Relaxed structures from a DFT study of interstitial Cr at the perfect screw dislocation in Si (Fd-3m)

They can include metastable forms and reference structures, such as a clean host or a free molecule. Learned potentials proposed many of the starting structures, and made any amorphous part.

The defect in the dipole's cell (CrSi576, net moment 4 μB), relaxed in r2SCAN:
577
Lattice="20.3435 -18.8596 1.9249 19.8426 18.8596 -1.9245 0 0 15.3992" pbc="T T T"
Si 28.891 9.817 -0.971
Si 26.655 9.078 -0.751
Si 13.278 8.975 -0.693
Si 24.438 5.927 -0.558
Si 13.275 6.617 -0.627
Si 15.499 9.779 -0.555
Si 24.411 13.014 -0.587
Si 17.762 5.88 -0.467
Si 19.98 6.688 -0.462
Si 19.971 9.044 -0.502
Si 22.192 9.851 -0.55
Si 15.499 12.137 -0.52
Si 22.187 12.209 -0.493
Si 17.718 12.939 -0.447
Si 17.792 3.526 -0.326
Si 17.698 15.293 -0.313
Si 19.909 16.109 -0.294
Si 32.213 0.281 0.035
Si 15.744 0.366 -0.027
Si 39.045 0.388 0.007
Si 19.84 18.46 -0.046
Si 13.578 -0.451 0.051
Si 5.594 0.442 0.08
Si 13.509 -2.81 0.361
Si 5.482 2.786 0.36
Si 34.477 3.462 0.381
Si 24.714 -3.476 0.458
Si 32.253 2.619 0.512
Si 11.322 -3.7 0.642
Si 7.716 3.508 0.611
Si 11.308 -6.019 0.713
Si 7.709 5.882 0.709
Si 26.997 -2.802 0.753
Si 30.009 6.642 0.815
Si 29.143 -9.026 0.926
Si 29.129 -6.656 0.859
Si 30.016 9.009 0.9
Si 9.055 -6.684 1.034
Cr 30.12 -0.802 1.037
Si 27.462 -0.493 1.009
Si 9.923 9.018 0.978
Si 27.745 3.591 1.133
Si 27.77 5.935 1.112
Si 9.924 6.653 1.052
Si 31.333 -5.835 1.16
Si 31.344 -3.421 1.218
Si 12.153 9.785 1.179
Si 25.543 9.856 1.217
Si 14.407 5.846 1.341
Si 25.543 12.219 1.288
Si 6.764 -2.663 1.373
Si 12.204 2.678 1.351
Si 16.629 6.649 1.433
Si 23.322 6.709 1.379
Si 16.623 9.006 1.384
Si 23.316 9.068 1.355
Si 18.843 9.81 1.423
Si 14.377 12.924 1.392
Si 4.544 -3.483 1.493
Si 33.596 -2.758 1.539
Si 25.563 2.757 1.48
Si 14.425 3.488 1.489
Si 21.102 5.907 1.468
Si 18.836 12.166 1.47
Si 21.054 12.974 1.456
Si 10.289 -0.548 1.604
Si 18.918 2.738 1.63
Si 21.128 3.55 1.598
Si 21.028 15.327 1.6
Si 33.538 -0.414 1.85
Si 23.401 -0.409 1.92
Si 2.19 0.417 1.904
Si 12.409 0.354 1.884
Si 19.008 0.388 1.901
Si 35.747 0.369 1.95
Si 16.797 -0.43 1.954
Si 6.677 -0.339 2.026
Si 25.573 0.418 2.002
Si 19.143 -16.121 2.178
Si 21.356 -15.308 2.201
Si 21.282 -3.544 2.223
Si 16.838 -2.783 2.189
Si 21.337 -12.954 2.333
Si 19.086 -6.703 2.343
Si 14.624 -3.59 2.29
Si 23.497 -2.746 2.291
Si 35.641 2.712 2.253
Si 4.354 3.571 2.286
Si 16.864 -12.225 2.369
Si 23.557 -12.156 2.412
Si 16.866 -9.867 2.42
Si 23.557 -9.8 2.448
Si 19.089 -9.06 2.383
Si 14.63 -5.947 2.418
Si 21.305 -5.898 2.36
Si 14.638 -13.036 2.455
Si 25.786 -6.654 2.545
Si 10.156 -2.773 2.509
Si 31.124 3.444 2.537
Si 12.406 -9.101 2.611
Si 25.777 -9.004 2.593
Si 12.415 -6.749 2.623
Si 28.08 -3.638 2.724
Si 8.812 2.867 2.659
Si 31.127 5.819 2.677
Si 28.039 -5.968 2.789
Si 8.712 0.561 2.933
Si 28.891 9.818 2.878
Si 7.934 -5.865 3.025
Si 28.658 0.417 3.043
Si 28.875 2.76 2.984
Si 11.057 5.849 3.046
Si 32.498 -6.713 3.085
Si 7.947 -3.496 3.15
Si 26.664 6.688 3.094
Si 26.663 9.054 3.106
Si 30.261 -2.787 3.239
Si 11.061 3.482 3.184
Si 13.28 6.639 3.222
Si 13.274 9.003 3.152
Si 24.438 5.919 3.294
Si 19.966 9.038 3.345
Si 15.501 9.784 3.293
Si 22.187 9.844 3.294
Si 15.496 12.14 3.326
Si 24.406 13.004 3.252
Si 34.714 -3.58 3.448
Si 24.45 3.559 3.408
Si 17.753 5.872 3.38
Si 19.973 6.681 3.382
Si 22.183 12.201 3.353
Si 17.715 12.943 3.403
Si 3.395 -2.715 3.477
Si 15.564 2.7 3.471
Si 22.241 2.76 3.542
Si 17.779 3.515 3.517
Si 17.697 15.298 3.54
Si 36.928 -2.778 3.555
Si 19.907 16.114 3.56
Si 3.24 -0.375 3.818
Si 36.904 -0.427 3.813
Si 15.614 0.357 3.827
Si 22.316 0.41 3.821
Si 39.099 0.389 3.85
Si 19.848 18.462 3.837
Si 13.388 -0.459 3.93
Si 20.119 -0.404 3.854
Si 5.406 0.436 3.897
Si 32.501 0.353 3.877
Si 26.656 -0.38 3.973
Si 22.486 -16.093 4.099
Si 18.016 -15.34 4.134
Si 17.952 -3.571 4.131
Si 20.164 -2.756 4.115
Si 13.493 -2.804 4.207
Si 30.393 -0.585 4.215
Si 5.468 2.793 4.212
Si 34.509 3.485 4.243
Si 17.998 -12.986 4.272
Si 24.681 -12.936 4.339
Si 20.218 -12.182 4.267
Si 20.211 -9.827 4.311
Si 15.75 -6.732 4.331
Si 22.426 -6.671 4.313
Si 17.969 -5.927 4.26
Si 24.626 -3.521 4.281
Si 13.518 -12.259 4.425
Si 15.746 -9.091 4.361
Si 22.434 -9.028 4.358
Si 24.648 -5.878 4.421
Si 26.845 -2.726 4.437
Si 32.285 2.677 4.377
Si 26.906 -12.161 4.515
Si 13.526 -9.902 4.491
Si 26.908 -9.809 4.535
Si 11.265 -5.905 4.546
Si 11.261 -3.529 4.454
Si 7.655 3.679 4.5
Si 7.667 5.996 4.578
Si 30.009 6.642 4.664
Si 30.013 9.008 4.746
Si 29.147 -9.088 4.798
Si 29.166 -6.744 4.754
Si 9.935 8.999 4.848
Si 9.05 -6.675 4.888
Si 9.923 6.647 4.91
Si 31.409 -6.033 5.022
Si 27.794 3.483 5.033
Si 27.793 5.865 4.977
Si 31.449 -3.712 5.095
Si 12.164 9.757 5.066
Si 25.532 9.866 5.052
Si 25.532 12.223 5.133
Si 6.772 -2.694 5.195
Si 12.214 2.649 5.229
Si 14.404 5.837 5.189
Si 23.312 6.711 5.221
Si 16.621 9.003 5.233
Si 23.31 9.069 5.199
Si 4.549 -3.499 5.333
Si 14.433 3.473 5.343
Si 21.094 5.908 5.313
Si 16.627 6.644 5.283
Si 18.843 9.81 5.271
Si 18.837 12.168 5.319
Si 14.388 12.908 5.255
Si 21.056 12.981 5.302
Si 33.619 -2.808 5.392
Si 25.561 2.778 5.35
Si 21.113 3.552 5.444
Si 21.033 15.336 5.449
Si 8.691 0.529 5.456
Si 18.903 2.738 5.476
Si 6.569 -0.372 5.734
Si 33.66 -0.45 5.716
Si 18.976 0.387 5.727
Si 16.786 -0.433 5.757
Si 23.396 -0.385 5.803
Si 2.205 0.419 5.808
Si 25.581 0.448 5.81
Si 35.828 0.362 5.78
Si 12.312 0.324 5.879
Si 19.155 -16.121 6.022
Si 21.368 -15.313 6.046
Si 16.825 -2.784 6.03
Si 14.615 -3.595 6.135
Si 21.279 -3.538 6.078
Si 23.492 -2.728 6.141
Si 35.668 2.703 6.101
Si 4.352 3.573 6.142
Si 21.346 -12.958 6.181
Si 16.873 -12.214 6.221
Si 19.09 -9.054 6.236
Si 19.084 -6.698 6.197
Si 21.302 -5.894 6.213
Si 14.651 -13.018 6.315
Si 23.566 -12.16 6.262
Si 16.869 -9.858 6.273
Si 23.558 -9.805 6.297
Si 14.629 -5.95 6.259
Si 12.401 -9.094 6.434
Si 25.786 -9.03 6.436
Si 12.406 -6.735 6.425
Si 25.781 -6.671 6.381
Si 8.82 2.75 6.367
Si 31.119 3.479 6.41
Si 28.006 -3.538 6.456
Si 10.169 -2.883 6.502
Si 31.131 5.849 6.531
Si 28.009 -5.9 6.581
Si 30.388 -0.609 6.714
Si 28.889 9.817 6.723
Si 10.275 -0.578 6.781
Si 7.919 -5.864 6.88
Si 30.26 -2.917 6.925
Si 11.042 5.836 6.899
Si 26.647 6.724 6.905
Si 26.654 9.075 6.931
Si 32.517 -6.754 6.999
Si 7.919 -3.498 7.026
Si 28.897 2.766 6.984
Si 11.03 3.47 7.012
Si 13.283 8.962 7.015
Si 24.428 5.944 7.138
Si 13.278 6.607 7.077
Si 15.501 9.772 7.149
Si 22.187 9.859 7.137
Si 24.409 13.018 7.103
Si 17.759 5.88 7.232
Si 19.977 6.686 7.233
Si 19.969 9.044 7.195
Si 15.5 12.13 7.187
Si 22.184 12.214 7.2
Si 34.725 -3.599 7.311
Si 3.409 -2.712 7.32
Si 15.58 2.709 7.332
Si 24.434 3.592 7.256
Si 17.716 12.937 7.257
Si 36.93 -2.783 7.414
Si 22.227 2.772 7.387
Si 17.789 3.525 7.373
Si 17.693 15.292 7.398
Si 19.904 16.109 7.412
Si 32.409 0.316 7.601
Si 3.365 -0.372 7.687
Si 20.054 -0.401 7.703
Si 26.649 -0.388 7.733
Si 36.886 -0.434 7.686
Si 15.753 0.368 7.679
Si 22.242 0.421 7.664
Si 39.069 0.389 7.71
Si 19.825 18.459 7.674
Si 13.584 -0.45 7.753
Si 5.592 0.441 7.785
Si 28.758 0.557 7.902
Si 22.483 -16.088 7.961
Si 18.035 -15.337 7.981
Si 17.939 -3.564 7.98
Si 20.147 -2.752 7.963
Si 18.006 -12.984 8.12
Si 20.224 -12.18 8.113
Si 17.96 -5.921 8.111
Si 24.636 -3.513 8.119
Si 13.513 -2.809 8.063
Si 5.48 2.785 8.062
Si 34.519 3.472 8.08
Si 24.684 -12.933 8.2
Si 20.216 -9.825 8.159
Si 15.746 -9.081 8.212
Si 22.437 -9.023 8.206
Si 15.742 -6.724 8.183
Si 22.43 -6.667 8.16
Si 32.3 2.651 8.195
Si 13.52 -12.229 8.277
Si 13.519 -9.865 8.34
Si 24.653 -5.871 8.259
Si 11.325 -3.7 8.342
Si 26.856 -2.709 8.274
Si 7.714 3.505 8.313
Si 26.9 -12.137 8.413
Si 26.904 -9.789 8.411
Si 11.309 -6.019 8.412
Si 7.706 5.879 8.412
Si 30.014 6.678 8.517
Si 29.14 -9.049 8.635
Si 29.142 -6.688 8.569
Si 30.021 9.037 8.601
Si 9.056 -6.683 8.73
Si 9.919 9.013 8.689
Si 27.758 6.019 8.816
Si 9.921 6.648 8.76
Si 31.371 -5.948 8.872
Si 31.381 -3.592 8.931
Si 27.742 3.699 8.855
Si 12.156 9.755 8.897
Si 25.537 9.875 8.897
Si 14.409 5.847 9.048
Si 23.308 9.094 9.044
Si 25.542 12.232 8.976
Si 6.765 -2.662 9.072
Si 12.207 2.676 9.055
Si 16.631 6.648 9.135
Si 23.304 6.746 9.061
Si 16.624 9.004 9.089
Si 18.845 9.81 9.124
Si 14.37 12.912 9.101
Si 4.544 -3.48 9.189
Si 33.591 -2.812 9.229
Si 25.557 2.815 9.174
Si 14.426 3.488 9.194
Si 21.097 5.914 9.167
Si 18.835 12.165 9.173
Si 21.054 12.973 9.156
Si 10.293 -0.547 9.303
Si 18.912 2.741 9.333
Si 21.119 3.555 9.3
Si 21.026 15.326 9.303
Si 33.521 -0.467 9.522
Si 25.483 0.456 9.513
Si 23.332 -0.375 9.627
Si 2.179 0.416 9.616
Si 12.414 0.354 9.587
Si 19.007 0.394 9.636
Si 35.726 0.357 9.614
Si 16.798 -0.425 9.674
Si 6.678 -0.339 9.727
Si 19.152 -16.119 9.879
Si 21.363 -15.304 9.902
Si 21.275 -3.536 9.92
Si 16.845 -2.778 9.899
Si 21.34 -12.95 10.034
Si 19.086 -6.698 10.043
Si 14.63 -3.584 9.995
Si 23.48 -2.718 9.971
Si 35.65 2.702 9.957
Si 4.352 3.573 9.988
Si 16.876 -12.218 10.069
Si 23.559 -12.149 10.113
Si 16.871 -9.859 10.121
Si 23.559 -9.792 10.148
Si 19.093 -9.055 10.083
Si 14.636 -5.939 10.121
Si 21.303 -5.891 10.058
Si 14.653 -13.023 10.153
Si 25.783 -6.635 10.229
Si 10.159 -2.771 10.209
Si 31.156 3.497 10.221
Si 12.414 -9.085 10.312
Si 25.778 -8.99 10.289
Si 12.42 -6.736 10.325
Si 28.025 -3.502 10.313
Si 28.015 -5.87 10.427
Si 28.795 0.588 10.362
Si 8.812 2.866 10.359
Si 31.153 5.861 10.369
Si 8.714 0.56 10.632
Si 28.896 9.84 10.58
Si 7.936 -5.861 10.722
Si 28.902 2.896 10.689
Si 11.057 5.848 10.75
Si 32.501 -6.755 10.816
Si 7.95 -3.494 10.848
Si 30.262 -2.829 10.83
Si 26.641 6.78 10.776
Si 26.653 9.119 10.798
Si 11.061 3.482 10.886
Si 13.28 6.638 10.933
Si 13.273 9.002 10.872
Si 24.423 5.992 10.973
Si 19.968 9.04 11.046
Si 15.501 9.784 10.999
Si 22.189 9.847 10.997
Si 15.492 12.14 11.035
Si 24.409 13.002 10.951
Si 24.42 3.655 11.057
Si 17.755 5.874 11.083
Si 19.974 6.684 11.085
Si 22.185 12.203 11.054
Si 17.712 12.944 11.106
Si 34.693 -3.593 11.164
Si 3.394 -2.716 11.177
Si 15.566 2.701 11.176
Si 22.246 2.781 11.242
Si 17.781 3.517 11.222
Si 17.686 15.3 11.244
Si 36.905 -2.783 11.262
Si 26.788 -0.315 11.311
Si 19.899 16.111 11.262
Si 30.417 -0.582 11.53
Si 3.239 -0.376 11.521
Si 36.819 -0.434 11.533
Si 15.615 0.36 11.541
Si 32.522 0.355 11.54
Si 19.825 18.46 11.535
Si 13.389 -0.457 11.637
Si 20.167 -0.385 11.59
Si 5.405 0.437 11.598
Si 22.38 0.436 11.581
Si 39.04 0.38 11.56
Si 22.483 -16.093 11.804
Si 18.023 -15.344 11.836
Si 17.976 -3.557 11.84
Si 20.195 -2.739 11.83
Si 24.639 -3.478 11.948
Si 13.497 -2.8 11.912
Si 5.468 2.795 11.912
Si 34.508 3.484 11.941
Si 18 -12.987 11.974
Si 24.68 -12.933 12.041
Si 20.22 -12.178 11.969
Si 20.217 -9.82 12.011
Si 15.764 -6.718 12.033
Si 22.437 -6.653 12.008
Si 17.984 -5.913 11.964
Si 13.539 -12.234 12.122
Si 15.76 -9.075 12.062
Si 22.439 -9.014 12.058
Si 24.657 -5.845 12.107
Si 26.838 -2.627 12.077
Si 32.285 2.674 12.056
Si 26.904 -12.153 12.214
Si 13.541 -9.88 12.191
Si 26.904 -9.798 12.231
Si 11.27 -5.894 12.248
Si 11.264 -3.52 12.156
Si 7.655 3.684 12.198
Si 7.667 6.002 12.275
Si 29.127 -6.677 12.423
Si 30.033 6.68 12.359
Si 30.03 9.036 12.447
Si 29.13 -9.04 12.482
Si 9.925 9.026 12.531
Si 9.054 -6.659 12.589
Si 27.791 6.009 12.645
Si 9.919 6.667 12.601
Si 31.379 -6.009 12.717
Si 27.779 3.685 12.659
Si 31.389 -3.685 12.759
Si 12.149 9.793 12.77
Si 25.53 9.877 12.766
Si 25.531 12.23 12.842
Si 6.774 -2.694 12.893
Si 12.214 2.649 12.93
Si 25.57 2.927 12.947
Si 14.407 5.836 12.894
Si 23.313 6.72 12.931
Si 16.624 9.004 12.936
Si 23.311 9.076 12.907
Si 4.551 -3.501 13.031
Si 14.433 3.473 13.046
Si 21.097 5.913 13.017
Si 16.629 6.645 12.985
Si 18.846 9.811 12.973
Si 18.84 12.168 13.018
Si 14.373 12.924 12.956
Si 21.06 12.977 13.004
Si 33.563 -2.807 13.093
Si 21.12 3.558 13.147
Si 21.036 15.333 13.146
Si 8.692 0.531 13.154
Si 25.872 0.641 13.212
Si 18.912 2.741 13.179
Si 6.572 -0.371 13.431
Si 18.997 0.391 13.442
Si 33.497 -0.464 13.487
Si 16.802 -0.429 13.465
Si 23.644 -0.319 13.522
Si 35.706 0.342 13.519
Si 2.191 0.416 13.505
Si 12.305 0.325 13.58
Si 19.145 -16.128 13.73
Si 16.837 -2.779 13.733
Si 21.36 -15.318 13.751
Si 14.625 -3.588 13.837
Si 21.349 -3.496 13.789
Si 35.638 2.692 13.811
Si 4.352 3.574 13.842
Si 21.341 -12.962 13.883
Si 16.876 -12.209 13.922
Si 19.102 -9.039 13.937
Si 19.11 -6.678 13.899
Si 21.336 -5.862 13.916
Si 23.59 -2.675 13.856
Si 29.94 -0.575 13.85
Si 14.653 -13.017 14.013
Si 23.561 -12.16 13.963
Si 16.878 -9.849 13.974
Si 23.555 -9.804 13.997
Si 14.638 -5.941 13.96
Si 12.414 -9.075 14.133
Si 25.78 -9.025 14.133
Si 12.415 -6.721 14.126
Si 25.765 -6.666 14.07
Si 27.931 -3.491 14.137
Si 8.82 2.753 14.064
Si 31.082 3.411 14.09
Si 10.167 -2.881 14.203
Si 31.11 5.802 14.221
Si 27.968 -5.861 14.272
Si 27.973 0.539 14.409
Si 30.143 -2.837 14.527
Si 10.27 -0.576 14.483
Si 28.79 2.768 14.537
Si 7.919 -5.86 14.583
Si 11.04 5.845 14.589
Si 26.652 6.728 14.624
Si 32.489 -6.704 14.702
Si 7.918 -3.495 14.727
Si 11.029 3.477 14.707
Si 24.456 3.566 14.942
Si 34.698 -3.582 15.01
Si 3.413 -2.717 15.018
Si 15.583 2.707 15.031
Si 36.911 -2.778 15.115
Si 22.245 2.773 15.085
Si 22.353 0.422 15.344
Si 3.368 -0.374 15.378
Si 20.129 -0.397 15.391
Si 36.852 -0.429 15.39
Si 22.481 -16.09 15.662
Si 18.013 -15.348 15.685
Si 17.956 -3.561 15.677
Si 20.173 -2.748 15.661
Si 17.998 -12.99 15.822
Si 20.22 -12.18 15.814
Si 17.968 -5.919 15.81
Si 24.685 -12.93 15.898
Si 20.221 -9.82 15.859
Si 15.743 -9.088 15.912
Si 22.445 -9.013 15.907
Si 15.746 -6.727 15.882
Si 22.454 -6.649 15.865
Si 13.502 -12.252 15.974
Si 13.512 -9.88 16.037
Si 24.685 -5.849 15.968
Si 26.902 -12.13 16.11
Si 26.906 -9.778 16.107
